Relaxed surfaces of LaCaAg2O4 (P4/mmm)

Miller indices refer to the conventional cell with roughly a = 4.3 Å, c = 6.3 Å. A slab's termination, or an adsorbate's site, needn't be the most stable one. Unless it was free, the lattice is the bulk crystal's, which may come from another functional.

A (103) slab (24 Ag, 12 Ca, 12 La and 48 O atoms), relaxed in r2SCAN with the first 34 atoms held:
96
Lattice="4.2455 0 0 0 28.5061 0 0 0 27.0744" pbc="T T F"
Ca 0 8.102 11.631
Ca 0 22.355 11.631
O 2.123 3.577 12.081
O 0 10.73 12.135
Ag 2.123 10.689 12.054
O 2.123 17.83 12.081
Ag 2.123 24.942 12.054
O 0 24.983 12.135
La 0 13.331 12.584
La 0 27.584 12.584
O 0 1.68 13.034
O 0 15.933 13.034
Ag 2.123 1.72 13.115
O 2.123 8.833 13.088
Ag 2.123 15.973 13.115
O 2.123 23.086 13.088
Ca 0 4.308 13.537
Ca 0 18.561 13.537
O 0 6.936 14.04
Ag 2.123 6.896 13.96
O 2.123 14.036 13.987
Ag 2.123 21.149 13.96
O 0 21.189 14.04
O 2.123 28.289 13.987
La 0 9.538 14.49
La 0 23.791 14.49
O 0 12.139 14.94
O 0 26.392 14.94
O 2.123 5.039 14.993
Ag 2.123 12.18 15.021
O 2.123 19.292 14.993
Ag 2.123 26.433 15.021
Ca 0 0.514 15.443
Ca 0 14.767 15.443
O 2.123 0.693 7.731
Ca 0 0.927 7.934
O 2.123 21.283 7.941
O 2.123 6.5 8.025
Ag 2.123 18.125 8.067
Ag 2.123 3.13 8.177
O 0 18.318 8.401
O 0 3.395 8.501
La 0 20.662 8.516
La 0 5.97 8.615
Ag 2.123 23.236 8.762
Ag 2.123 8.447 8.963
O 2.123 25.283 9.104
O 0 8.374 9.385
O 2.123 10.412 9.5
O 2.123 16.303 9.466
O 0 23.018 9.483
Ag 2.123 27.919 9.529
Ca 0 25.308 9.721
Ca 0 11.01 9.771
O 0 0.669 10.235
Ag 2.123 14.384 10.201
O 0 14.403 10.39
La 0 16.875 10.374
La 0 2.714 10.855
O 0 5.726 11.034
O 0 20.2 10.955
Ag 2.123 19.916 11.127
Ag 2.123 5.752 11.253
O 2.123 12.718 11.397
O 2.123 27.062 11.491
O 2.123 24.313 15.583
O 2.123 10.151 15.678
Ag 2.123 17.117 15.821
Ag 2.123 2.953 15.947
O 0 17.143 16.04
O 0 2.669 16.119
La 0 20.155 16.219
La 0 5.994 16.7
O 0 8.466 16.685
O 0 22.2 16.839
Ag 2.123 8.485 16.874
Ca 0 11.859 17.304
Ca 0 26.067 17.353
Ag 2.123 23.456 17.545
O 2.123 6.566 17.608
O 2.123 12.457 17.575
O 0 28.357 17.591
O 0 14.495 17.689
O 2.123 26.092 17.971
Ag 2.123 14.422 18.111
Ag 2.123 28.139 18.312
La 0 16.899 18.459
La 0 2.207 18.558
O 0 19.474 18.573
O 0 4.551 18.674
Ag 2.123 19.739 18.897
Ag 2.123 4.744 19.007
O 2.123 16.369 19.05
O 2.123 1.586 19.133
Ca 0 21.942 19.141
O 2.123 22.176 19.343

A (103) slab (24 Ag, 12 Ca, 12 La and 48 O atoms), relaxed in r2SCAN with the first 38 atoms held:
96
Lattice="4.2455 0 0 0 28.5061 0 0 0 27.1552" pbc="T T F"
O 0 5.473 11.631
O 0 19.726 11.631
Ag 2.123 5.514 11.712
O 2.123 12.627 11.685
Ag 2.123 19.767 11.712
O 2.123 26.88 11.685
Ca 0 8.102 12.135
Ca 0 22.355 12.135
O 2.123 3.577 12.584
O 0 10.73 12.638
Ag 2.123 10.689 12.557
O 2.123 17.83 12.584
Ag 2.123 24.942 12.557
O 0 24.983 12.638
La 0 13.331 13.088
La 0 27.584 13.088
O 0 1.68 13.537
O 0 15.933 13.537
Ag 2.123 1.72 13.618
O 2.123 8.833 13.591
Ag 2.123 15.973 13.618
O 2.123 23.086 13.591
Ca 0 4.308 14.04
Ca 0 18.561 14.04
O 0 6.936 14.544
Ag 2.123 6.896 14.463
O 2.123 14.036 14.49
Ag 2.123 21.149 14.463
O 0 21.189 14.544
O 2.123 28.289 14.49
La 0 9.538 14.993
La 0 23.791 14.993
O 0 12.139 15.443
O 0 26.392 15.443
O 2.123 5.039 15.496
Ag 2.123 12.18 15.524
O 2.123 19.292 15.496
Ag 2.123 26.433 15.524
O 2.123 15.034 8.125
Ag 2.123 26.749 8.297
Ca 0 15.191 8.387
Ca 0 0.706 8.476
O 2.123 5.77 8.502
O 2.123 20.628 8.523
O 0 26.964 8.471
Ag 2.123 3.667 8.702
Ag 2.123 17.38 8.667
O 2.123 1.568 8.787
O 0 17.581 9.011
O 0 3.695 9.055
La 0 20.126 9.145
O 2.123 11.127 9.217
La 0 6.327 9.272
Ag 2.123 22.571 9.47
Ag 2.123 9.132 9.779
O 0 8.894 9.893
Ag 2.123 13.702 9.867
O 0 22.447 9.898
Ca 0 11.232 10.014
O 2.123 24.519 10.018
Ca 0 25.317 10.125
Ag 2.123 0.181 10.564
O 0 14.844 10.745
O 0 0.556 10.863
O 2.123 7.444 10.976
La 0 2.832 11.224
La 0 16.928 11.349
Ca 0 0.603 15.849
Ca 0 14.805 15.848
O 2.123 24.413 16.069
Ag 2.123 3.02 16.522
Ag 2.123 17.206 16.484
O 0 16.929 16.581
O 0 2.77 16.758
O 0 8.695 16.974
La 0 6.311 17.053
La 0 20.304 17.203
O 0 22.748 17.186
Ag 2.123 22.84 17.423
O 2.123 11.001 17.608
Ca 0 11.718 17.803
Ag 2.123 8.834 17.85
Ca 0 26.125 17.946
O 0 28.48 17.914
O 2.123 6.633 17.973
O 0 14.024 17.956
O 2.123 20.897 18.114
Ag 2.123 14.106 18.251
O 2.123 26.143 18.602
La 0 1.891 19.057
La 0 16.479 19.082
O 0 18.83 19.114
Ag 2.123 28.06 19.293
Ag 2.123 19.007 19.441
O 2.123 15.987 19.688
O 2.123 1.63 19.855

A (211) slab (24 Ag, 12 Ca, 12 La and 48 O atoms), relaxed in r2SCAN with the first 34 atoms held:
96
Lattice="8.774 0 0 -3.5516 14.4416 0 0 0 26.561" pbc="T T F"
Ca 2.333 4.487 11.46
Ca 4.944 11.708 11.46
Ag 5.509 3.454 11.933
O 2.494 7.121 11.907
O 6.837 7.083 11.924
Ag -0.654 10.675 11.933
O 0.674 14.304 11.924
O 5.105 14.341 11.907
La 0 2.496 12.37
La 2.611 9.717 12.37
Ag 3.265 1.538 12.808
O 0.117 5.092 12.834
O 4.548 5.13 12.817
Ag 5.876 8.759 12.808
O 2.729 12.313 12.834
O -1.615 12.351 12.817
Ca 6.441 0.505 13.281
Ca 0.278 7.726 13.281
O 2.172 3.101 13.744
O 6.602 3.139 13.727
O 4.783 10.322 13.744
O 0.44 10.36 13.727
Ag 3.455 6.693 13.753
Ag -2.708 13.914 13.753
La 6.72 5.735 14.191
La 0.557 12.956 14.191
O -0.117 1.148 14.637
Ag 1.21 4.777 14.628
O 2.494 8.369 14.637
Ag 3.822 11.998 14.628
O 4.226 1.111 14.654
O -1.937 8.331 14.654
Ca 4.387 3.744 15.101
Ca -1.776 10.965 15.101
Ca 6.939 7.134 7.65
O 2.226 10.867 7.681
Ag 3.544 9.356 7.939
O -0.034 8.202 8.056
Ca 2.835 12.932 8.146
Ag 3.249 3.931 8.411
O 5.092 8.038 8.354
O 6.387 0.846 8.532
O 2.453 0.651 8.642
La 0.398 10.304 8.848
Ag 1.389 6.971 8.913
La 6.855 3.245 9.032
O 6.49 5.524 9.004
Ag 1.233 2.209 9.115
Ag 5.999 9.741 9.202
O 0.754 12.908 9.277
O 4.764 12.881 9.488
O 2.87 5.697 9.594
Ca 4.45 1 9.777
O 4.76 3.254 9.899
Ag 7.564 0.235 10.179
O 0.12 3.633 10.179
O -1.694 11.229 10.155
La -1.579 13.612 10.217
La 4.705 6.857 10.436
Ag -0.705 5.721 10.726
O 0.797 9.441 11.004
Ag 1.786 12.554 11.006
O 6.719 1.808 11.221
O 2.168 1.986 11.211
O 4.562 9.366 11.16
O 4.552 6.246 15.35
O 0 6.423 15.34
O -1.394 13.307 15.401
Ag 1.382 10.119 15.555
O 2.372 13.232 15.557
Ag 7.425 2.51 15.835
La 2.014 1.374 16.125
La 4.748 9.061 16.344
O 6.6 4.598 16.382
Ag -0.844 7.996 16.382
O 4.862 11.444 16.406
O 1.96 4.978 16.662
Ca 2.27 7.231 16.784
O 3.85 2.534 16.967
O -1.596 9.792 17.073
O 2.414 9.765 17.284
Ag 5.487 6.022 17.446
Ag -2.831 12.932 17.359
La -0.135 4.986 17.529
Ag 5.33 1.26 17.648
O 0.229 2.707 17.557
La 2.771 12.369 17.713
O 4.267 7.58 17.919
O 0.333 7.385 18.03
O 1.628 0.193 18.207
Ag 3.471 4.3 18.151
Ca 0.334 9.741 18.415
O 6.753 0.029 18.505
Ag -0.376 13.317 18.622
Ca -0.219 1.097 18.911
O 0.943 11.806 18.88

A (102) slab (16 Ag, 8 Ca, 8 La and 32 O atoms), relaxed in r2SCAN with the first 28 atoms held:
64
Lattice="8.4909 0 0 4.2455 10.6316 0 0 0 25.9074" pbc="T T F"
Ag 6.368 9.476 11.628
Ag 10.614 9.476 11.628
Ca 4.245 1.466 11.676
Ca 8.491 1.466 11.676
Ag 2.123 4.087 11.725
O 4.245 4.141 11.652
Ag 6.368 4.087 11.725
O 8.491 4.141 11.652
La 4.245 6.781 11.676
La 8.491 6.781 11.676
O 4.245 9.421 11.7
O 8.491 9.421 11.7
O 6.368 5.837 12.93
O 10.614 5.837 12.93
O 2.123 0.485 12.978
O 6.368 0.485 12.978
Ag 2.123 2.235 14.183
Ag 6.368 2.235 14.183
Ca 4.245 4.856 14.231
Ca 8.491 4.856 14.231
O 4.245 7.532 14.207
O 8.491 7.532 14.207
La 4.245 10.172 14.231
La 8.491 10.172 14.231
O 4.245 2.18 14.255
O 8.491 2.18 14.255
Ag 6.368 7.478 14.279
Ag 10.614 7.478 14.279
O 6.368 4.234 8.038
O 10.614 9.504 8.284
O 2.123 3.832 8.521
La 4.4 3.647 9.02
La 8.336 3.647 9.02
Ag 6.368 6.201 9.015
Ag 10.614 5.931 9.138
Ag 6.368 0.741 9.223
Ca 3.904 8.798 9.202
Ca 8.833 8.798 9.202
Ag 2.123 1.07 9.299
O 4.264 6.318 9.312
O 8.472 6.318 9.312
O 4.126 1.248 9.454
O 8.61 1.248 9.454
O 6.368 7.81 10.382
O 6.368 2.447 10.483
O 10.614 7.656 10.526
O 6.368 3.875 15.424
O 6.368 9.297 15.382
O 10.614 9.143 15.526
O 4.126 5.073 16.453
O 8.61 5.073 16.453
O 4.264 0.003 16.595
O 8.472 0.003 16.595
Ag 2.123 5.251 16.608
Ag 6.368 5.581 16.684
Ca 4.587 8.155 16.706
Ca 8.149 8.155 16.706
Ag 2.123 0.391 16.769
Ag 6.368 0.121 16.892
La 4.4 2.675 16.888
La 8.336 2.675 16.888
O 2.123 2.49 17.386
O 6.368 7.449 17.624
O 6.368 2.088 17.87

A (101) slab (12 Ag, 6 Ca, 6 La and 24 O atoms), relaxed in r2SCAN with the first 18 atoms held:
48
Lattice="7.6784 0 0 0 8.4909 0 0 0 26.2525" pbc="T T F"
Ca 0.318 0 11.358
Ca 0.318 4.245 11.358
O 5.465 0 12.225
O 5.465 4.245 12.225
O 1.676 2.123 12.258
Ag 5.541 2.123 12.275
O 1.676 6.368 12.258
Ag 5.541 6.368 12.275
La 2.984 0 13.126
La 2.984 4.245 13.126
O 0.502 0 14.027
Ag 0.427 2.123 13.977
O 4.292 2.123 13.994
O 0.502 4.245 14.027
Ag 0.427 6.368 13.977
O 4.292 6.368 13.994
Ca 5.649 0 14.895
Ca 5.649 4.245 14.895
Ca 2.475 0 8.325
Ag 0.238 2.192 8.626
Ag 0.238 6.299 8.626
O 4.079 1.622 8.666
O 4.079 6.869 8.666
O 0.201 0 8.827
O 7.461 4.245 8.947
La 5.441 0 9.578
La 5.206 4.245 9.642
Ag 2.801 2.136 10.383
Ag 2.801 6.355 10.383
O 6.605 2.197 10.531
O 6.605 6.294 10.531
O 2.589 0 10.649
O 2.949 4.245 10.689
O 3.019 0 15.564
O 3.378 4.245 15.604
O 7.04 2.049 15.722
O 7.04 6.442 15.722
Ag 3.167 2.11 15.869
Ag 3.167 6.381 15.869
La 0.761 0 16.611
La 0.527 4.245 16.675
O 6.185 0 17.306
O 5.767 4.245 17.426
Ag 5.73 2.053 17.627
O 1.889 2.624 17.587
O 1.889 5.867 17.587
Ag 5.73 6.437 17.627
Ca 3.493 4.245 17.928
